Relaxed surfaces of Ti4CN3 (R-3m)

Miller indices refer to the conventional cell with roughly a = 3.0 Å, c = 29.6 Å. A slab's termination, or an adsorbate's site, needn't be the most stable one. Unless it was free, the lattice is the bulk crystal's, which may come from another functional.

A (0 1 -1 11) slab (12 C, 36 N and 48 Ti atoms), relaxed in r2SCAN:
96
Lattice="6.0157 0 0 1.5039 13.7139 0 0 0 25.9155" pbc="T T F"
N 6.018 10.928 7.402
Ti 1.423 12.208 7.724
Ti 4.592 12.208 7.728
N 3.009 13.584 7.747
N 6.016 13.624 7.825
Ti 2.995 1.391 8.136
Ti 6.029 1.391 8.138
C 1.505 2.884 8.247
C 4.511 2.882 8.241
Ti 3.011 4.312 8.64
Ti 6.014 4.327 8.64
N 1.505 5.832 8.75
N 4.511 5.833 8.746
Ti 3.007 7.228 9.121
Ti 6.015 7.257 9.117
N 1.515 8.738 9.194
N 4.502 8.739 9.194
Ti 6.015 10.174 9.203
Ti 3.009 10.119 9.481
N 1.503 11.721 9.618
N 4.513 11.721 9.621
Ti 3.008 13.265 9.956
Ti 6.016 13.268 9.978
C 6.02 1.038 10.149
C 3.004 1.035 10.153
Ti 1.505 2.497 10.417
Ti 4.512 2.497 10.417
N 3.008 4.022 10.632
N 6.016 4.018 10.631
Ti 1.503 5.503 10.875
Ti 4.513 5.501 10.876
N 3.007 6.967 11.099
N 6.017 6.958 11.101
Ti 1.48 8.444 11.333
Ti 4.534 8.438 11.327
N 3.008 9.914 11.498
N 6.016 9.906 11.495
Ti 1.495 11.427 11.783
Ti 4.52 11.425 11.775
C 3.008 12.906 12.028
C 6.016 12.91 12.045
Ti 6.017 0.683 12.23
Ti 3.008 0.683 12.257
N 1.502 2.199 12.512
N 4.512 2.2 12.513
Ti 6.015 3.678 12.745
Ti 3.009 3.685 12.752
N 1.502 5.15 12.958
N 4.513 5.151 12.957
Ti 3.007 6.615 13.164
Ti 6.016 6.622 13.171
N 1.503 8.1 13.403
N 4.513 8.101 13.404
Ti 3.008 9.617 13.658
Ti 6.014 9.617 13.686
C 1.504 11.104 13.87
C 4.512 11.108 13.887
Ti 3 12.589 14.141
Ti 6.024 12.587 14.133
N 3.007 0.386 14.417
N 6.015 0.394 14.42
Ti 1.481 1.862 14.589
Ti 4.535 1.856 14.583
N 3.008 3.333 14.816
N 6.015 3.343 14.815
Ti 1.502 4.799 15.04
Ti 4.513 4.797 15.041
N 3.008 6.279 15.284
N 6.016 6.282 15.284
Ti 1.504 7.803 15.499
Ti 4.51 7.803 15.498
C 3.011 9.265 15.763
C 6.012 9.262 15.766
Ti 1.504 10.746 15.937
Ti 4.512 10.749 15.96
N 3.006 12.293 16.295
N 6.016 12.293 16.297
Ti 3.006 0.181 16.435
Ti 6.016 0.126 16.713
N 1.514 1.561 16.722
N 4.501 1.562 16.722
Ti 6.016 3.044 16.799
Ti 3.008 3.073 16.794
N 1.505 4.467 17.169
N 4.511 4.468 17.166
Ti 3.005 5.988 17.276
Ti 6.017 5.973 17.275
C 1.504 7.418 17.675
C 4.511 7.416 17.668
Ti 3.021 8.909 17.78
Ti 6.002 8.909 17.777
N 1.504 10.39 18.091
N 4.511 10.43 18.168
Ti 2.928 11.806 18.187
Ti 6.097 11.806 18.191
N 1.502 13.086 18.513

A (0 1 -1 11) slab (6 C, 18 N and 24 Ti atoms), relaxed in r2SCAN with the first 18 atoms held:
48
Lattice="3.0079 0 0 1.5039 13.7139 0 0 0 25.6523" pbc="T T F"
Ti 1.504 10.768 10.825
N 3.008 12.286 11.088
Ti 3.008 0.05 11.313
N 1.504 1.522 11.531
Ti 3.008 2.993 11.75
N 1.504 4.471 11.974
Ti 3.008 5.989 12.237
C 1.504 7.471 12.466
Ti 3.008 8.954 12.695
N 1.504 10.472 12.958
Ti 3.008 11.95 13.182
N 1.504 13.421 13.401
Ti 1.504 1.179 13.619
N 3.008 2.657 13.843
Ti 1.504 4.175 14.106
C 3.008 5.657 14.335
Ti 1.504 7.14 14.564
N 3.008 8.657 14.827
N 1.504 2.497 7.465
Ti 3.008 3.677 7.694
N 1.504 5.265 7.81
Ti 3.008 6.662 8.16
N 1.504 8.115 8.225
Ti 3.008 9.628 8.56
C 1.504 11.122 8.665
Ti 3.008 12.554 9.075
N 3.008 0.348 9.208
Ti 1.504 1.775 9.25
N 3.008 3.331 9.653
Ti 1.504 4.843 9.923
N 3.008 6.316 10.111
Ti 1.504 7.823 10.393
C 3.008 9.305 10.58
Ti 1.504 10.13 15.029
N 3.008 11.598 15.257
Ti 1.504 13.065 15.457
N 1.504 0.826 15.716
Ti 3.008 2.373 15.927
C 1.504 3.848 16.268
Ti 3.008 5.407 16.427
N 1.504 6.888 16.704
Ti 3.008 8.357 16.793
N 1.504 9.785 17.168
Ti 3.008 11.287 17.232
N 1.504 12.698 17.605
Ti 1.504 0.442 17.673
C 3.008 1.948 18.122
Ti 1.504 3.292 18.226
